Relaxed structures: Cmcm TaB(001) on R-3m Ca2PI(0001)

9 cells of TaB(001) on 8 of Ca2PI(0001), with [010] along [11-20]; the film is strained by +0.9% and −1.0% in the plane and +0.1% along its normal. The learned potential PET-MAD placed the film on the substrate, for up to three pairs of terminations. DFT then relaxed up to 6 Å on each side of the interface, with the rest of the substrate held and the rest of the film rigid, and the same atoms of each slab alone.

The interface (72 B, 48 Ca, 24 I, 24 P and 72 Ta atoms), relaxed in r2SCAN+rVV10:
240
Lattice="4.289 -7.4288 0 15.0115 3.7144 0 0 0 50.4" pbc="T T F"
I 8.452 -2.55 7.619
I 17.03 -2.55 7.619
I 6.308 1.164 7.619
I 14.886 1.164 7.619
Ca 10.584 -3.798 9.666
Ca 8.439 -0.083 9.666
Ca 17.017 -0.083 9.666
Ca 14.873 3.631 9.666
Ca 6.538 -3.659 9.845
Ca 15.116 -3.659 9.845
Ca 4.394 0.056 9.845
Ca 12.972 0.056 9.845
P 4.29 -4.954 11.052
P 12.867 -4.953 11.052
P 2.145 -1.239 11.052
P 10.723 -1.239 11.052
P 8.572 -4.959 11.287
P 6.428 -1.245 11.287
P 15.005 -1.245 11.287
P 12.861 2.469 11.287
Ca 6.378 -6.225 12.528
Ca 4.234 -2.511 12.528
Ca 12.812 -2.511 12.528
Ca 10.668 1.204 12.528
Ca 8.627 -2.452 12.608
Ca 17.204 -2.452 12.608
Ca 6.482 1.263 12.608
Ca 15.06 1.263 12.608
I 2.144 -3.714 14.841
I 6.434 -3.714 14.841
I 10.723 -3.714 14.841
I 15.011 -3.714 14.841
I 0 0 14.841
I 4.289 0 14.841
I 8.578 0 14.841
I 12.867 0 14.841
Ca 4.289 -4.952 17.124
Ca 8.578 -4.952 17.124
Ca 12.867 -4.952 17.124
Ca 2.144 -1.238 17.124
Ca 6.434 -1.238 17.124
Ca 10.723 -1.238 17.124
Ca 15.011 -1.238 17.124
Ca 12.867 2.476 17.124
P 6.434 -6.191 18.531
P 4.289 -2.476 18.531
P 8.578 -2.476 18.531
P 12.867 -2.476 18.531
P 17.156 -2.476 18.531
P 6.434 1.238 18.531
P 10.723 1.238 18.531
P 15.011 1.238 18.531
Ca 2.144 -3.714 19.938
Ca 6.434 -3.714 19.938
Ca 10.723 -3.714 19.938
Ca 15.011 -3.714 19.938
Ca 0 0 19.938
Ca 4.289 0 19.938
Ca 8.578 0 19.938
Ca 12.867 0 19.938
I 4.289 -4.952 22.221
I 8.578 -4.952 22.221
I 12.867 -4.952 22.221
I 2.144 -1.238 22.221
I 6.434 -1.238 22.221
I 10.723 -1.238 22.221
I 15.011 -1.238 22.221
I 12.867 2.476 22.221
Ca 6.439 -6.174 24.457
Ca 4.288 -2.451 24.454
Ca 8.602 -2.455 24.486
Ca 12.884 -2.473 24.52
Ca 17.128 -2.478 24.496
Ca 6.446 1.265 24.495
Ca 10.718 1.285 24.516
Ca 15.009 1.253 24.465
P 4.309 -7.413 25.836
P 2.156 -3.689 25.829
P 6.423 -3.699 25.863
P 10.755 -3.702 25.896
P 4.275 0.025 25.888
P 8.594 0.033 25.88
P 12.867 0.035 25.912
P 14.983 -3.706 25.974
Ca 4.287 -4.946 27.219
Ca 2.145 -1.231 27.233
Ca 8.572 -4.891 27.291
Ca 6.439 -1.219 27.251
Ca 10.74 -1.215 27.26
Ca 15.019 -1.158 27.312
Ca 12.916 2.518 27.328
Ca 12.832 -4.978 27.398
I 8.62 -2.352 29.184
I 17.177 -2.367 29.159
I 6.161 1.085 29.384
I 15.171 1.352 29.371
Ta 4.948 -0.322 31.846
B 5.004 -7.11 31.936
B 7.881 -5.448 31.931
Ta 5.632 -4.875 31.894
Ta 14.912 -4.467 31.88
Ta 8.492 -3.211 31.884
Ta 17.774 -2.804 31.886
B 4.3 -2.574 31.899
B 13.603 -2.16 31.916
Ta 2.028 -2.005 31.85
Ta 11.351 -1.576 31.888
Ta 14.229 0.084 31.856
B 10.013 0.718 31.92
Ta 7.759 1.308 31.855
B 12.876 2.39 31.949
B 10.727 -3.811 31.96
B 7.177 -0.935 31.996
B 16.46 -0.528 31.997
Ta 2.568 0.429 33.345
B 4.514 -6.255 33.437
Ta 9.71 -5.339 33.378
B 7.383 -4.598 33.434
B 16.667 -4.187 33.438
Ta 3.281 -4.099 33.364
Ta 12.57 -3.697 33.356
B 10.236 -2.95 33.444
Ta 6.131 -2.452 33.363
Ta 15.425 -2.042 33.373
B 3.8 -1.708 33.401
B 13.103 -1.301 33.421
Ta 8.998 -0.8 33.377
B 6.662 -0.058 33.446
B 15.954 0.354 33.448
Ta 11.859 0.846 33.354
B 9.518 1.583 33.422
Ta 14.71 2.5 33.376
B 5.057 -7.178 34.988
B 7.912 -5.53 34.987
Ta 5.605 -4.831 34.973
Ta 14.895 -4.419 34.972
B 10.773 -3.876 34.995
Ta 8.458 -3.174 34.986
Ta 17.755 -2.76 34.985
B 4.337 -2.634 34.981
B 13.629 -2.226 34.985
Ta 2.036 -1.934 34.973
Ta 11.327 -1.526 34.973
B 7.196 -0.983 35.001
B 16.49 -0.57 35
Ta 4.882 -0.29 34.973
Ta 14.175 0.124 34.978
B 10.061 0.667 34.986
Ta 7.752 1.369 34.98
B 12.918 2.314 34.992
B 4.534 -6.279 36.566
Ta 9.702 -5.328 36.556
B 7.393 -4.629 36.566
B 16.685 -4.216 36.566
Ta 3.272 -4.088 36.555
Ta 12.563 -3.677 36.556
B 10.253 -2.977 36.567
Ta 6.127 -2.439 36.556
Ta 15.419 -2.028 36.556
B 3.819 -1.739 36.56
B 13.113 -1.327 36.565
Ta 8.993 -0.786 36.556
B 6.677 -0.088 36.565
B 15.971 0.325 36.565
Ta 2.556 0.45 36.554
Ta 11.849 0.864 36.555
B 9.537 1.562 36.565
Ta 14.708 2.515 36.556
B 5.051 -7.167 38.133
B 7.91 -5.516 38.133
Ta 5.596 -4.818 38.132
Ta 14.889 -4.405 38.132
B 10.769 -3.865 38.133
Ta 8.455 -3.167 38.132
Ta 17.748 -2.754 38.132
B 4.336 -2.627 38.133
B 13.629 -2.214 38.133
Ta 2.022 -1.929 38.132
Ta 11.315 -1.516 38.132
B 7.195 -0.976 38.133
B 16.488 -0.563 38.133
Ta 4.881 -0.278 38.132
Ta 14.174 0.135 38.132
B 10.055 0.675 38.133
Ta 7.74 1.373 38.132
B 12.914 2.326 38.133
B 4.529 -6.273 39.697
Ta 9.702 -5.325 39.707
B 7.389 -4.622 39.697
B 16.682 -4.209 39.697
Ta 3.269 -4.087 39.707
Ta 12.562 -3.674 39.707
B 10.248 -2.971 39.697
Ta 6.128 -2.436 39.707
Ta 15.421 -2.023 39.707
B 3.815 -1.733 39.697
B 13.107 -1.32 39.697
Ta 8.987 -0.785 39.707
B 6.674 -0.082 39.697
B 15.967 0.331 39.697
Ta 2.554 0.453 39.707
Ta 11.847 0.866 39.707
B 9.533 1.569 39.697
Ta 14.706 2.517 39.707
B 5.063 -7.198 41.256
B 7.923 -5.547 41.256
Ta 5.596 -4.815 41.327
Ta 14.889 -4.402 41.327
B 10.782 -3.896 41.256
Ta 8.455 -3.164 41.327
Ta 17.748 -2.751 41.327
B 4.349 -2.658 41.256
B 13.642 -2.245 41.256
Ta 2.022 -1.926 41.327
Ta 11.314 -1.513 41.327
B 7.208 -1.007 41.256
B 16.501 -0.594 41.256
Ta 4.881 -0.275 41.327
Ta 14.174 0.138 41.327
B 10.067 0.644 41.256
Ta 7.74 1.376 41.327
B 12.927 2.295 41.256
B 4.577 -6.353 42.767
Ta 9.674 -5.277 42.821
B 7.436 -4.702 42.767
B 16.729 -4.289 42.767
Ta 3.24 -4.039 42.821
Ta 12.533 -3.626 42.821
B 10.296 -3.051 42.767
Ta 6.1 -2.388 42.821
Ta 15.393 -1.976 42.821
B 3.862 -1.813 42.767
B 13.155 -1.4 42.767
Ta 8.959 -0.737 42.821
B 6.721 -0.162 42.767
B 16.014 0.251 42.767
Ta 2.526 0.501 42.821
Ta 11.819 0.913 42.821
B 9.581 1.489 42.767
Ta 14.678 2.564 42.821

The strained slab of Cmcm TaB(001) alone (72 B and 72 Ta atoms), relaxed in r2SCAN+rVV10:
144
Lattice="4.289 -7.4288 0 15.0115 3.7144 0 0 0 24" pbc="T T F"
B 5.024 -7.09 6.584
B 7.883 -5.44 6.584
Ta 5.641 -4.854 6.557
Ta 14.934 -4.442 6.556
B 10.743 -3.789 6.584
Ta 8.5 -3.204 6.557
Ta 17.793 -2.791 6.556
B 4.309 -2.551 6.584
B 13.602 -2.138 6.584
Ta 2.067 -1.966 6.557
Ta 11.359 -1.553 6.557
B 7.169 -0.9 6.584
B 16.461 -0.487 6.584
Ta 4.926 -0.315 6.557
Ta 14.219 0.098 6.557
B 10.028 0.751 6.584
Ta 7.785 1.336 6.556
B 12.887 2.402 6.584
Ta 9.723 -5.328 8.018
Ta 3.29 -4.09 8.018
Ta 12.583 -3.677 8.018
Ta 6.149 -2.439 8.018
Ta 15.442 -2.026 8.018
Ta 9.008 -0.788 8.018
Ta 2.575 0.45 8.018
Ta 11.868 0.863 8.018
Ta 14.727 2.514 8.018
B 4.534 -6.241 8.089
B 7.393 -4.59 8.089
B 16.686 -4.177 8.089
B 10.252 -2.939 8.089
B 3.819 -1.701 8.089
B 13.112 -1.288 8.089
B 6.678 -0.05 8.089
B 15.971 0.363 8.089
B 9.538 1.601 8.089
B 5.067 -7.163 9.644
B 7.926 -5.512 9.644
Ta 5.617 -4.813 9.632
Ta 14.91 -4.4 9.632
B 10.786 -3.861 9.644
Ta 8.477 -3.162 9.632
Ta 17.77 -2.75 9.632
B 4.352 -2.623 9.644
B 13.645 -2.21 9.644
Ta 2.043 -1.924 9.632
Ta 11.336 -1.511 9.632
B 7.212 -0.972 9.644
B 16.504 -0.559 9.644
Ta 4.903 -0.273 9.632
Ta 14.196 0.139 9.632
B 10.071 0.679 9.644
Ta 7.762 1.378 9.632
B 12.93 2.33 9.644
B 4.548 -6.265 11.22
Ta 9.716 -5.314 11.211
B 7.407 -4.614 11.22
B 16.7 -4.202 11.22
Ta 3.283 -4.075 11.211
Ta 12.576 -3.663 11.211
B 10.266 -2.963 11.22
Ta 6.142 -2.425 11.211
Ta 15.435 -2.012 11.211
B 3.833 -1.725 11.22
B 13.126 -1.313 11.22
Ta 9.002 -0.774 11.211
B 6.692 -0.074 11.22
B 15.985 0.338 11.22
Ta 2.568 0.464 11.211
Ta 11.861 0.877 11.211
B 9.552 1.576 11.22
Ta 14.72 2.528 11.211
B 5.064 -7.152 12.786
B 7.923 -5.501 12.786
Ta 5.609 -4.803 12.785
Ta 14.902 -4.39 12.785
B 10.783 -3.85 12.786
Ta 8.469 -3.152 12.785
Ta 17.762 -2.739 12.785
B 4.349 -2.612 12.786
B 13.642 -2.199 12.786
Ta 2.035 -1.914 12.785
Ta 11.328 -1.501 12.785
B 7.209 -0.961 12.786
B 16.502 -0.548 12.786
Ta 4.894 -0.263 12.785
Ta 14.187 0.15 12.785
B 10.068 0.69 12.786
Ta 7.754 1.388 12.785
B 12.927 2.341 12.786
B 4.543 -6.258 14.351
Ta 9.716 -5.31 14.36
B 7.402 -4.607 14.351
B 16.695 -4.194 14.351
Ta 3.282 -4.072 14.36
Ta 12.575 -3.659 14.36
B 10.262 -2.956 14.351
Ta 6.141 -2.421 14.36
Ta 15.434 -2.008 14.36
B 3.828 -1.718 14.351
B 13.121 -1.305 14.351
Ta 9.001 -0.77 14.36
B 6.687 -0.067 14.351
B 15.98 0.346 14.351
Ta 2.567 0.468 14.36
Ta 11.86 0.881 14.36
B 9.547 1.584 14.351
Ta 14.72 2.532 14.36
B 5.077 -7.182 15.909
B 7.936 -5.532 15.909
B 10.796 -3.881 15.909
B 4.362 -2.643 15.909
B 13.655 -2.23 15.909
B 7.221 -0.992 15.909
B 16.514 -0.579 15.909
B 10.081 0.659 15.909
B 12.94 2.31 15.909
Ta 5.609 -4.8 15.98
Ta 14.902 -4.387 15.98
Ta 8.469 -3.149 15.98
Ta 17.762 -2.736 15.98
Ta 2.035 -1.911 15.98
Ta 11.328 -1.498 15.98
Ta 4.894 -0.26 15.98
Ta 14.187 0.153 15.98
Ta 7.754 1.391 15.98
B 4.591 -6.338 17.42
B 7.45 -4.687 17.42
B 16.743 -4.274 17.42
B 10.309 -3.036 17.42
B 3.876 -1.798 17.42
B 13.168 -1.385 17.42
B 6.735 -0.147 17.42
B 16.028 0.266 17.42
B 9.594 1.504 17.42
Ta 9.688 -5.262 17.474
Ta 3.254 -4.024 17.474
Ta 12.547 -3.611 17.474
Ta 6.113 -2.373 17.474
Ta 15.406 -1.96 17.474
Ta 8.973 -0.722 17.474
Ta 2.539 0.516 17.474
Ta 11.832 0.929 17.474
Ta 14.691 2.579 17.474
